Relaxed structures from a DFT study of Mg in place of Li at the 180° domain wall on (11-20) in R3c LiNbO3

They can include metastable forms and reference structures, such as a clean host or a free molecule. Learned potentials proposed many of the starting structures, and made any amorphous part.

The defect with the wall at one place (Li43MgNb44O132, charge +1), relaxed in r2SCAN+rVV10:
220
Lattice="9.2254 2.9541 0 -9.2254 5.9081 0 4.6119 1.4767 28.1051" pbc="T T T"
O -1.567 2.251 0.294
O 3.062 4.887 0.339
O -6.181 5.206 0.294
O -1.553 7.839 0.336
O 3.15 2.036 0.627
O -1.461 4.99 0.626
Nb -2.812 3.511 1.309
Nb 4.107 3.52 1.256
Li 0.195 3.563 1.331
Li 7.065 3.568 1.301
Nb -7.42 6.461 1.31
Li -4.419 6.516 1.328
Nb -0.514 6.479 1.258
Li 2.454 6.523 1.305
O 5.472 4.978 1.959
O 0.857 7.93 1.957
O 5.46 2.266 2.207
O 0.847 5.222 2.206
O 0.876 1.923 2.266
O -3.737 4.879 2.266
O -1.423 3.388 2.825
O -6.036 6.341 2.826
O 3.181 3.747 2.922
O -1.433 6.697 2.923
O 7.787 3.501 3.162
O 3.175 6.456 3.165
Nb -0.526 2.031 3.828
Li 2.487 2.07 3.817
Nb -5.137 4.984 3.832
Li -2.126 5.021 3.82
Nb 1.777 4.986 3.841
Li 4.761 4.982 3.843
Nb -2.836 7.943 3.845
Li 0.15 7.935 3.843
O 0.876 3.485 4.504
O -3.737 6.441 4.505
O 0.875 0.771 4.738
O -3.736 3.727 4.74
O 5.511 3.392 4.83
O 0.899 6.345 4.831
O 3.205 4.867 5.386
O -1.407 7.822 5.384
O -1.431 2.248 5.477
O -6.043 5.204 5.48
O 3.181 2.009 5.712
O -1.431 4.963 5.711
Nb -2.83 3.505 6.388
Li 0.181 3.546 6.398
Nb 4.082 3.509 6.376
Li 7.069 3.504 6.374
Nb -7.446 6.461 6.384
Li -4.43 6.501 6.397
Nb -0.529 6.462 6.374
Li 2.456 6.457 6.373
O 5.481 4.978 7.053
O 0.868 7.934 7.054
O 5.486 2.268 7.293
O 0.873 5.223 7.294
O 0.884 1.911 7.392
O -3.729 4.864 7.392
O -1.43 3.401 7.951
O 3.15 3.744 8.01
O -6.043 6.357 7.952
O -1.462 6.699 8.007
O 7.776 3.501 8.259
O 3.165 6.455 8.258
Nb -0.501 2.03 8.906
Li 2.498 2.087 8.888
Nb -5.117 4.989 8.901
Li -2.109 5.041 8.885
Li 4.753 5.044 8.913
Li 0.144 7.999 8.915
Nb 1.794 5 8.963
Nb -2.817 7.953 8.961
O 0.842 3.514 9.592
O -3.769 6.465 9.59
O 5.364 3.409 9.878
O 9.963 3.729 9.924
O 0.751 6.364 9.879
O 5.353 6.679 9.922
O 3.074 4.847 10.513
O -1.539 7.798 10.513
O 7.686 5.167 10.554
O 3.074 8.121 10.552
O 2.969 2.108 10.843
O -1.641 5.059 10.844
Nb -2.598 3.56 11.439
Nb -7.201 6.514 11.45
Li 1.326 3.541 11.537
Li 8.285 3.522 11.506
Nb 4.321 3.594 11.5
Li -3.289 6.496 11.537
Nb -0.293 6.547 11.503
Li 3.664 6.478 11.509
O 5.258 5.082 12.17
O 0.645 8.037 12.169
O 0.669 1.887 12.433
O -3.944 4.841 12.426
O 5.234 2.226 12.483
O 0.623 5.18 12.485
O 2.928 3.718 13.041
O -1.686 6.67 13.039
O -1.687 3.349 13.148
O -6.301 6.307 13.144
O 7.558 3.606 13.379
O 2.941 6.561 13.383
Li 3.636 2.081 14.007
Li -1 5.033 14.017
Nb 2.029 5.066 14.03
Li 5.949 5.092 14.041
Nb 8.936 5.092 14.025
Nb -2.584 8.021 14.028
Li 1.334 8.035 14.039
Nb 4.34 8.033 14.034
O 0.606 3.63 14.718
O -4.005 6.587 14.715
O 5.24 3.409 14.947
O 0.617 6.356 14.953
O 9.806 3.723 15.069
O 5.205 6.683 15.057
O 7.514 5.198 15.628
O 2.899 8.15 15.616
O 2.899 4.858 15.696
O -1.71 7.816 15.688
O 2.924 2.157 15.919
O -1.706 5.107 15.936
Nb 11.237 3.609 16.529
Li 1.321 3.612 16.595
Nb 4.345 3.601 16.584
Li 8.234 3.57 16.59
Nb -0.302 6.521 16.58
Li 3.599 6.54 16.607
Nb 6.623 6.532 16.585
Li -3.297 6.557 16.605
O 5.198 5.123 17.28
O 0.575 8.058 17.301
O 9.826 4.895 17.522
O 5.199 7.843 17.512
O 5.189 2.256 17.588
O 0.581 5.211 17.593
O 2.898 3.723 18.166
O -1.73 6.695 18.166
O 7.502 6.362 18.257
O 2.832 9.275 18.252
O 7.51 3.646 18.492
O 2.837 6.612 18.525
Li 3.608 2.095 19.15
Nb 8.909 5.095 19.139
Nb 6.625 2.126 19.161
Nb 2.012 5.012 19.175
Li -1.013 5.097 19.164
Li 5.908 5.072 19.174
Mg 1.36 8.029 19.166
Nb 4.347 8.026 19.16
O 0.584 3.656 19.835
O -4.039 6.6 19.829
O 5.196 3.404 20.064
O 9.796 3.722 20.125
O 0.575 6.389 20.058
O 5.186 6.686 20.156
O 7.503 5.217 20.728
O 2.831 8.185 20.7
O 2.903 4.883 20.81
O -1.711 7.84 20.797
O 2.889 2.167 21.051
O -1.722 5.115 21.051
Li 1.314 3.591 21.744
Nb 4.336 3.59 21.732
Li 8.231 3.6 21.707
Li -3.299 6.539 21.731
Nb 6.637 6.548 21.736
Li 3.607 6.568 21.712
Nb 11.239 3.638 21.781
Nb -0.304 6.54 21.759
O 5.22 5.108 22.39
O 0.601 8.059 22.384
O 9.811 4.858 22.618
O 5.2 7.819 22.625
O 5.209 2.243 22.701
O 0.598 5.197 22.697
O 2.897 3.73 23.265
O -1.717 6.684 23.262
O 7.539 6.359 23.373
O 2.935 9.322 23.38
O 7.526 3.632 23.603
O 2.91 6.593 23.606
Li 3.662 2.147 24.282
Nb 6.636 2.133 24.288
Li 5.917 5.031 24.294
Li -0.964 5.089 24.281
Nb 2.037 5.079 24.284
Nb 8.93 5.071 24.307
Li 1.309 7.974 24.302
Nb 4.342 8.013 24.297
O 0.637 3.604 24.936
O -3.973 6.557 24.943
O 5.23 3.352 25.177
O 0.614 6.303 25.175
O 9.848 3.718 25.275
O 5.238 6.664 25.279
O 7.548 5.178 25.838
O 2.931 8.133 25.838
O 2.974 4.843 25.896
O -1.641 7.795 25.893
O 12.177 5.083 26.15
O 7.564 8.034 26.151
Li 1.364 3.526 26.812
Li 8.242 3.537 26.789
Li -3.247 6.481 26.812
Li 3.624 6.494 26.787
Nb 6.625 6.553 26.829
Nb 2.015 9.502 26.814
Nb 4.326 3.562 26.878
Nb -0.285 6.517 26.869
O 5.28 5.061 27.48
O 0.663 8.017 27.476
O 5.378 2.213 27.769
O 9.993 4.845 27.807
O 0.765 5.168 27.769
O 5.382 7.796 27.805

The defect with the wall at one place (Li43MgNb44O132, charge +1), relaxed in r2SCAN+rVV10:
220
Lattice="9.2254 2.9541 0 -9.2254 5.9081 0 4.6119 1.4767 28.1051" pbc="T T T"
O -1.576 2.273 0.297
O 3.038 4.907 0.339
O -6.189 5.229 0.297
O -1.577 7.86 0.337
O 3.138 2.059 0.627
O -1.472 5.01 0.627
Nb 4.096 3.556 1.222
Nb -0.527 6.513 1.231
Nb -2.822 3.522 1.284
Li 0.172 3.576 1.32
Li 7.059 3.594 1.292
Nb -7.435 6.477 1.288
Li -4.439 6.529 1.32
Li 2.437 6.55 1.29
O 5.465 4.99 1.956
O 0.852 7.944 1.955
O 5.441 2.277 2.21
O 0.829 5.231 2.216
O 0.875 1.938 2.269
O -3.736 4.892 2.267
O -1.43 3.401 2.826
O -6.041 6.357 2.822
O 3.184 3.77 2.932
O -1.427 6.72 2.929
O 7.781 3.512 3.167
O 3.165 6.467 3.163
Nb -0.531 2.052 3.813
Li 2.497 2.084 3.8
Nb -5.142 5.004 3.81
Li -2.136 5.037 3.79
Nb 1.786 4.98 3.808
Li 4.774 4.981 3.826
Nb -2.842 7.946 3.817
Li 0.161 7.945 3.822
O 0.891 3.488 4.502
O -3.723 6.44 4.499
O 0.88 0.762 4.736
O -3.742 3.709 4.732
O 5.519 3.389 4.842
O 0.917 6.349 4.854
O 3.21 4.875 5.412
O -1.401 7.831 5.4
O -1.401 2.26 5.48
O -6.017 5.212 5.471
O 3.203 2.012 5.719
O -1.426 4.962 5.702
Nb -0.514 6.464 6.313
Nb 1.8 0.596 6.362
Nb -2.847 3.516 6.368
Li 0.179 3.505 6.379
Nb 4.1 3.539 6.367
Li 7.125 3.533 6.39
Li -4.43 6.467 6.387
Li 2.489 6.502 6.373
O 5.527 4.949 7.064
O 0.923 7.922 7.085
O 5.524 2.228 7.297
O 0.897 5.176 7.306
O 0.918 1.906 7.377
O -3.69 4.863 7.372
O -1.398 3.395 7.949
O -5.996 6.331 7.949
O 3.223 3.71 8.041
O -1.333 6.704 8.038
O 7.887 3.459 8.308
O 3.213 6.425 8.274
Li 2.51 2.019 8.948
Nb 6.377 2.045 8.943
Nb -5.126 4.991 8.943
Li -2.11 5.025 8.932
Nb 1.814 4.976 8.922
Mg 0.14 7.951 8.95
Nb -0.514 2.105 8.958
Li 4.814 4.998 8.958
O 0.915 3.462 9.619
O -3.687 6.424 9.613
O 10.149 3.683 9.842
O 5.528 6.668 9.847
O 5.539 3.384 9.941
O 0.929 6.349 9.91
O 3.222 4.854 10.512
O -1.332 7.795 10.485
O 7.822 5.189 10.593
O 3.211 8.14 10.581
O 3.221 2.002 10.835
O -1.39 4.95 10.836
Li 0.186 3.525 11.528
Nb 4.087 3.522 11.519
Li 7.117 3.501 11.495
Li -4.428 6.485 11.513
Li 2.494 6.47 11.49
Nb 6.387 6.48 11.514
Nb 1.803 9.438 11.542
Nb -0.515 6.434 11.563
O 5.504 4.964 12.173
O 0.897 7.92 12.168
O 5.525 2.253 12.41
O 0.913 5.214 12.403
O 0.903 1.919 12.481
O -3.71 4.874 12.485
O -1.397 3.386 13.048
O -6.009 6.341 13.046
O 3.185 3.713 13.157
O -1.435 6.658 13.164
O 7.814 3.477 13.388
O 3.198 6.439 13.387
Li 2.461 2.029 14.063
Nb 6.383 2.056 14.08
Li -2.163 4.969 14.065
Nb 1.794 4.999 14.09
Li 4.806 5.04 14.078
Nb 8.688 4.991 14.067
Nb 4.089 7.938 14.071
Li 0.19 8.003 14.085
O 0.863 3.511 14.719
O -3.753 6.468 14.726
O 10.11 3.767 14.959
O 5.494 6.718 14.96
O 5.487 3.407 15.064
O 0.877 6.353 15.06
O 3.177 4.892 15.622
O -1.432 7.845 15.622
O 7.75 5.227 15.679
O 3.14 8.184 15.677
O 3.16 2.037 15.934
O -1.453 4.987 15.931
Nb 4.1 3.516 16.609
Li 0.136 3.59 16.596
Li 7.101 3.575 16.57
Li -4.478 6.542 16.596
Nb -0.517 6.473 16.598
Li 2.483 6.532 16.572
Nb 11.01 3.55 16.651
Nb 6.399 6.506 16.661
O 5.445 5.01 17.265
O 0.835 7.961 17.26
O 5.341 2.273 17.59
O 9.961 4.903 17.552
O 0.73 5.226 17.591
O 5.348 7.857 17.552
O 3.051 3.708 18.227
O 7.681 6.343 18.181
O -1.561 6.662 18.224
O 3.07 9.296 18.182
O 7.574 3.604 18.515
O 2.962 6.558 18.515
Nb 2.008 5.072 19.144
Nb -2.599 8.023 19.147
Li 3.661 2.071 19.192
Li -0.952 5.026 19.188
Li 5.917 5.03 19.221
Nb 8.926 5.082 19.196
Li 1.306 7.985 19.217
Nb 4.308 8.041 19.197
O 0.641 3.616 19.847
O -3.97 6.571 19.846
O 5.265 3.371 20.095
O 0.653 6.327 20.096
O 9.849 3.715 20.155
O 5.236 6.67 20.155
O 7.535 5.206 20.712
O 2.922 8.161 20.714
O 2.931 4.848 20.811
O -1.68 7.804 20.812
O 2.936 2.138 21.053
O -1.675 5.093 21.052
Li 1.35 3.612 21.731
Nb 4.334 3.608 21.729
Li 8.238 3.571 21.708
Nb 11.25 3.609 21.72
Li 3.625 6.524 21.705
Li -3.264 6.566 21.732
Nb -0.277 6.559 21.732
Nb 6.637 6.562 21.715
O 5.236 5.108 22.393
O 0.623 8.061 22.394
O 9.848 4.867 22.628
O 5.237 7.823 22.627
O 5.211 2.249 22.719
O 0.6 5.202 22.72
O 2.906 3.727 23.275
O -1.707 6.68 23.274
O 7.541 6.345 23.366
O 2.928 9.299 23.368
O 7.541 3.631 23.6
O 2.93 6.585 23.601
Li 3.655 2.136 24.262
Nb 6.64 2.131 24.262
Li 5.93 5.049 24.286
Li -0.959 5.09 24.263
Nb 2.029 5.085 24.264
Nb 8.941 5.09 24.274
Li 1.315 8.002 24.285
Nb 4.332 8.041 24.272
O 0.629 3.616 24.942
O -3.984 6.57 24.942
O 5.237 3.372 25.182
O 0.625 6.326 25.182
O 9.839 3.731 25.281
O 5.226 6.684 25.281
O 7.54 5.194 25.84
O 2.928 8.146 25.841
O 2.958 4.849 25.899
O -1.655 7.804 25.897
O 12.171 5.094 26.148
O 7.558 8.049 26.147
Li 1.357 3.55 26.802
Nb 4.317 3.594 26.85
Li 8.22 3.553 26.773
Nb 11.227 3.604 26.789
Li -3.259 6.503 26.804
Nb -0.298 6.549 26.85
Li 3.612 6.506 26.776
Nb 6.613 6.563 26.796
O 5.266 5.082 27.48
O 0.652 8.038 27.479
O 5.358 2.231 27.768
O 9.982 4.871 27.812
O 0.745 5.186 27.767
O 5.372 7.821 27.814

The defect with the wall at one place (Li43MgNb44O132, charge +1), relaxed in r2SCAN+rVV10:
220
Lattice="9.2254 2.9541 0 -9.2254 5.9081 0 4.6119 1.4767 28.1051" pbc="T T T"
O -1.584 2.268 0.3
O 3.037 4.9 0.34
O -6.197 5.222 0.3
O -1.575 7.854 0.34
O 3.13 2.05 0.627
O -1.483 5.004 0.627
Nb 4.086 3.543 1.236
Nb -0.526 6.496 1.237
Nb -2.825 3.512 1.291
Li 0.176 3.57 1.322
Li 7.046 3.583 1.294
Nb -7.44 6.468 1.29
Li -4.438 6.526 1.32
Li 2.432 6.537 1.292
O 5.456 4.987 1.959
O 0.843 7.942 1.959
O 5.437 2.273 2.209
O 0.824 5.227 2.21
O 0.862 1.932 2.272
O -3.751 4.887 2.271
O -1.44 3.401 2.829
O -6.053 6.357 2.829
O 3.17 3.761 2.925
O -1.443 6.716 2.926
O 7.77 3.513 3.165
O 3.156 6.469 3.162
Nb -0.536 2.045 3.811
Li 2.475 2.084 3.807
Nb -5.15 5.001 3.806
Li -2.136 5.039 3.803
Nb 1.768 4.986 3.825
Li 4.749 4.98 3.832
Nb -2.846 7.94 3.825
Li 0.136 7.936 3.833
O 0.871 3.489 4.505
O -3.743 6.443 4.505
O 0.86 0.77 4.744
O -3.754 3.723 4.736
O 5.506 3.394 4.834
O 0.893 6.347 4.836
O 3.199 4.874 5.388
O -1.415 7.827 5.391
O -1.428 2.261 5.482
O -6.044 5.212 5.479
O 3.171 2.016 5.714
O -1.439 4.968 5.711
Nb -2.838 3.504 6.359
Li 0.183 3.542 6.383
Nb 4.084 3.518 6.356
Li 7.066 3.514 6.363
Nb -7.445 6.449 6.366
Li -4.434 6.497 6.388
Nb -0.53 6.471 6.356
Li 2.455 6.462 6.366
O 5.486 4.979 7.05
O 0.87 7.929 7.056
O 5.481 2.265 7.297
O 0.868 5.215 7.301
O 0.888 1.904 7.402
O -3.728 4.862 7.393
O -1.433 3.406 7.958
O 3.162 3.753 8.01
O -6.042 6.355 7.956
O -1.457 6.699 8.009
O 7.778 3.505 8.257
O 3.164 6.453 8.263
Nb -0.505 2.046 8.878
Li 2.514 2.099 8.853
Nb -5.112 4.99 8.891
Li -2.118 5.041 8.877
Nb 1.801 4.991 8.95
Li 4.761 5.04 8.898
Nb -2.808 7.939 8.944
Li 0.14 7.985 8.911
O 0.852 3.502 9.591
O -3.765 6.463 9.594
O 5.38 3.413 9.879
O 9.957 3.703 9.936
O 0.758 6.358 9.886
O 5.36 6.671 9.921
O 3.072 4.837 10.527
O -1.532 7.796 10.509
O 7.696 5.165 10.554
O 3.08 8.116 10.553
O 2.984 2.106 10.828
O -1.645 5.059 10.844
Nb -2.6 3.54 11.429
Nb -7.206 6.527 11.394
Li 8.286 3.512 11.5
Li 1.332 3.554 11.528
Nb 4.342 3.597 11.484
Li -3.295 6.498 11.543
Nb -0.314 6.519 11.485
Li 3.633 6.477 11.528
O 5.261 5.087 12.183
O 0.633 8.028 12.199
O 0.674 1.893 12.432
O -3.953 4.841 12.424
O 5.222 2.222 12.482
O 0.617 5.183 12.488
O 2.931 3.708 13.043
O -1.696 6.68 13.037
O -1.684 3.358 13.142
O -6.346 6.275 13.151
O 7.558 3.611 13.374
O 2.879 6.582 13.417
Li 3.618 2.058 14.022
Nb 6.633 2.125 14.038
Li -1.007 5.059 14.035
Nb 8.926 5.097 14.019
Nb 4.37 8.024 14.043
Nb 2.023 5.004 14.052
Li 5.948 5.085 14.065
Mg 1.395 8.029 14.06
O 0.608 3.64 14.731
O -4.01 6.585 14.725
O 0.608 6.381 14.946
O 5.232 3.399 14.95
O 9.811 3.709 15.024
O 5.195 6.673 15.057
O 7.52 5.199 15.617
O 2.851 8.168 15.601
O 2.909 4.861 15.699
O -1.704 7.816 15.682
O 2.913 2.156 15.935
O -1.699 5.102 15.936
Li 1.326 3.593 16.626
Nb 4.348 3.586 16.608
Li 8.242 3.584 16.589
Li -3.287 6.539 16.614
Nb -0.29 6.536 16.634
Nb 6.648 6.537 16.611
Li 3.618 6.553 16.596
Nb 11.249 3.628 16.654
O 5.221 5.104 17.276
O 0.599 8.057 17.27
O 9.825 4.866 17.504
O 5.216 7.824 17.513
O 5.215 2.245 17.592
O 0.604 5.198 17.589
O 2.91 3.725 18.167
O -1.706 6.678 18.163
O 7.527 6.349 18.26
O 2.922 9.313 18.267
O 7.524 3.63 18.498
O 2.909 6.592 18.501
Li 3.647 2.118 19.174
Li -0.98 5.06 19.172
Nb 2.042 5.064 19.167
Li 5.935 5.054 19.169
Nb 8.946 5.059 19.181
Nb -2.582 8.023 19.171
Li 1.325 7.997 19.177
Nb 4.353 8.005 19.173
O 0.612 3.623 19.821
O -3.998 6.577 19.828
O 5.217 3.384 20.066
O 0.601 6.335 20.064
O 9.835 3.721 20.152
O 5.224 6.668 20.157
O 7.532 5.197 20.731
O 2.916 8.153 20.731
O 2.924 4.872 20.809
O -1.69 7.825 20.806
O 2.911 2.15 21.056
O -1.702 5.1 21.058
Li 1.337 3.573 21.728
Nb 4.341 3.581 21.73
Li 8.257 3.579 21.725
Li -3.277 6.527 21.728
Nb -0.27 6.535 21.726
Li 3.64 6.536 21.723
Nb 6.65 6.537 21.729
Nb 2.04 9.49 21.722
O 5.231 5.097 22.386
O 0.616 8.054 22.382
O 9.834 4.855 22.632
O 5.222 7.807 22.633
O 5.219 2.235 22.704
O 0.606 5.189 22.704
O 2.909 3.726 23.269
O -1.704 6.68 23.269
O 7.541 6.347 23.378
O 2.928 9.301 23.376
O 7.532 3.629 23.608
O 2.919 6.582 23.607
Li 3.648 2.129 24.273
Li 5.926 5.035 24.291
Li -0.963 5.084 24.273
Nb 2.03 5.073 24.27
Nb 8.947 5.073 24.279
Nb -2.581 8.026 24.27
Li 1.312 7.992 24.288
Nb 4.331 8.029 24.28
O 0.632 3.611 24.94
O -3.982 6.565 24.94
O 5.228 3.361 25.18
O 0.615 6.315 25.18
O 9.838 3.719 25.284
O 5.225 6.674 25.284
O 7.538 5.186 25.845
O 2.926 8.141 25.845
O 2.958 4.846 25.9
O -1.654 7.799 25.9
O 12.165 5.089 26.151
O 7.552 8.044 26.151
Li 1.348 3.536 26.807
Li 8.227 3.548 26.78
Nb 11.227 3.598 26.804
Li -3.264 6.491 26.807
Li 3.614 6.503 26.781
Nb 6.614 6.551 26.802
Nb 4.314 3.583 26.851
Nb -0.298 6.535 26.853
O 5.263 5.072 27.482
O 0.65 8.026 27.481
O 5.352 2.223 27.769
O 9.977 4.858 27.812
O 0.74 5.176 27.77
O 5.365 7.813 27.813

The defect with the wall at one place (Li43MgNb44O132, charge +1), relaxed in r2SCAN+rVV10:
220
Lattice="9.2254 2.9541 0 -9.2254 5.9081 0 4.6119 1.4767 28.1051" pbc="T T T"
O -1.577 2.262 0.294
O 3.039 4.9 0.342
O -6.189 5.217 0.293
O -1.574 7.854 0.341
O 3.135 2.05 0.625
O -1.478 5.003 0.625
Nb 4.087 3.544 1.236
Nb -0.528 6.498 1.239
Nb -2.823 3.517 1.298
Li 0.17 3.569 1.321
Li 7.049 3.584 1.294
Nb -7.438 6.472 1.298
Li -4.442 6.523 1.321
Li 2.434 6.539 1.292
O 5.461 4.983 1.956
O 0.849 7.937 1.955
O 5.434 2.27 2.211
O 0.821 5.224 2.211
O 0.863 1.931 2.261
O -3.75 4.885 2.261
O -1.435 3.399 2.821
O -6.048 6.354 2.821
O 3.173 3.763 2.93
O -1.439 6.717 2.93
O 7.766 3.508 3.166
O 3.151 6.463 3.164
Nb -0.543 2.042 3.82
Li 2.479 2.082 3.809
Nb -5.155 4.997 3.816
Li -2.134 5.037 3.806
Nb 1.763 4.986 3.821
Li 4.756 4.979 3.828
Nb -2.855 7.944 3.825
Li 0.141 7.936 3.825
O 0.871 3.486 4.5
O -3.743 6.44 4.501
O 0.86 0.766 4.728
O -3.754 3.719 4.724
O 5.495 3.386 4.844
O 0.883 6.34 4.846
O 3.184 4.881 5.407
O -1.427 7.834 5.407
O -1.434 2.263 5.468
O -6.049 5.216 5.468
O 3.172 2.021 5.719
O -1.438 4.975 5.716
Nb 1.757 0.571 6.372
Nb -2.864 3.533 6.371
Li 0.148 3.537 6.377
Nb 4.066 3.536 6.369
Li 7.058 3.546 6.363
Li -4.471 6.486 6.382
Nb -0.538 6.487 6.357
Li 2.453 6.493 6.372
O 5.49 4.971 7.051
O 0.877 7.925 7.054
O 5.48 2.247 7.307
O 0.866 5.201 7.315
O 0.877 1.922 7.371
O -3.738 4.873 7.369
O -1.428 3.401 7.935
O -6.039 6.35 7.937
O 3.186 3.731 8.046
O -1.43 6.682 8.041
O 7.78 3.497 8.263
O 3.172 6.442 8.276
Nb -0.549 2.052 8.9
Li 2.461 2.051 8.905
Nb -5.17 5.003 8.927
Li -2.163 4.993 8.92
Nb 1.773 4.981 8.94
Li 4.78 5.02 8.927
Nb -2.822 7.916 8.916
Li 0.177 7.96 8.945
O 0.864 3.486 9.609
O -3.752 6.446 9.602
O 10.079 3.73 9.835
O 5.474 6.696 9.846
O 5.496 3.383 9.952
O 0.884 6.338 9.966
O 3.179 4.87 10.523
O -1.431 7.832 10.503
O 7.753 5.225 10.559
O 3.14 8.183 10.567
O 3.151 2.015 10.828
O -1.464 4.978 10.816
Nb 4.157 3.516 11.437
Li 7.16 3.553 11.433
Li 2.493 6.518 11.444
Li 0.142 3.579 11.473
Nb 11.008 3.588 11.475
Li -4.455 6.519 11.454
Nb -0.511 6.467 11.466
Nb 6.408 6.471 11.486
O 5.448 4.996 12.156
O 0.816 7.973 12.162
O 0.735 1.938 12.438
O -3.871 4.888 12.429
O 5.326 2.24 12.487
O 0.719 5.215 12.496
O -1.537 3.377 13.068
O 3.077 3.689 13.107
O -6.232 6.276 13.117
O -1.556 6.666 13.106
O 7.575 3.595 13.391
O 2.905 6.565 13.438
Nb 2.026 4.969 14.014
Nb -2.602 8.016 14.029
Li 3.655 2.03 14.062
Li -0.937 5.046 14.069
Li 5.902 5.017 14.105
Nb 8.882 5.098 14.078
Mg 1.422 7.989 14.077
Nb 4.365 8.015 14.063
O 0.64 3.618 14.744
O -3.978 6.558 14.74
O 5.269 3.368 14.984
O 9.846 3.687 14.999
O 0.643 6.358 14.977
O 5.222 6.644 15.036
O 7.535 5.201 15.598
O 2.884 8.165 15.591
O 2.918 4.841 15.703
O -1.694 7.795 15.697
O 2.934 2.141 15.937
O -1.678 5.086 15.935
Li 1.344 3.616 16.633
Nb 4.34 3.599 16.619
Li 8.224 3.562 16.603
Nb -0.283 6.546 16.635
Li 3.588 6.531 16.592
Li -3.273 6.568 16.627
Nb 6.636 6.563 16.629
Nb 11.252 3.634 16.654
O 5.235 5.104 17.281
O 0.615 8.06 17.274
O 9.834 4.863 17.495
O 5.23 7.819 17.503
O 5.209 2.25 17.61
O 0.6 5.2 17.606
O 2.908 3.72 18.174
O 7.538 6.345 18.25
O -1.708 6.673 18.172
O 2.933 9.306 18.26
O 7.531 3.629 18.498
O 2.916 6.588 18.499
Li 3.658 2.119 19.174
Li 5.944 5.042 19.175
Li -0.965 5.064 19.171
Nb 2.04 5.066 19.172
Nb 8.955 5.051 19.185
Nb -2.581 8.022 19.172
Li 1.331 7.991 19.18
Nb 4.353 8 19.181
O 0.617 3.615 19.824
O -3.994 6.567 19.83
O 5.221 3.381 20.072
O 9.845 3.715 20.145
O 0.606 6.334 20.069
O 5.232 6.663 20.15
O 7.539 5.197 20.725
O 2.925 8.151 20.726
O 2.926 4.873 20.81
O -1.688 7.824 20.808
O 2.915 2.146 21.055
O -1.698 5.097 21.055
Li 1.343 3.571 21.735
Nb 4.343 3.578 21.737
Li 8.258 3.576 21.73
Li -3.27 6.526 21.734
Nb -0.269 6.532 21.732
Li 3.643 6.532 21.729
Nb 6.657 6.536 21.732
Nb 2.047 9.489 21.728
O 5.238 5.096 22.385
O 0.624 8.052 22.381
O 9.839 4.848 22.631
O 5.228 7.801 22.631
O 5.22 2.231 22.705
O 0.608 5.186 22.703
O 2.91 3.725 23.267
O -1.702 6.679 23.267
O 7.55 6.346 23.375
O 2.938 9.301 23.374
O 7.535 3.628 23.607
O 2.922 6.583 23.607
Li 3.656 2.132 24.276
Li 5.928 5.027 24.294
Li -0.956 5.087 24.276
Nb 2.033 5.075 24.277
Nb 8.951 5.069 24.282
Nb -2.578 8.027 24.277
Li 1.313 7.982 24.291
Nb 4.338 8.023 24.282
O 0.64 3.603 24.941
O -3.974 6.557 24.941
O 5.231 3.353 25.178
O 0.619 6.307 25.178
O 9.843 3.712 25.283
O 5.23 6.667 25.282
O 7.545 5.184 25.844
O 2.933 8.138 25.844
O 2.968 4.843 25.897
O -1.645 7.797 25.897
O 12.168 5.085 26.151
O 7.556 8.039 26.15
Li 1.359 3.532 26.811
Li 8.232 3.544 26.783
Li -3.255 6.485 26.811
Li 3.621 6.498 26.784
Nb 6.617 6.549 26.803
Nb 2.005 9.502 26.803
Nb 4.319 3.574 26.861
Nb -0.293 6.527 26.863
O 5.269 5.066 27.48
O 0.657 8.021 27.48
O 5.363 2.215 27.765
O 9.979 4.854 27.813
O 0.75 5.169 27.765
O 5.367 7.806 27.812
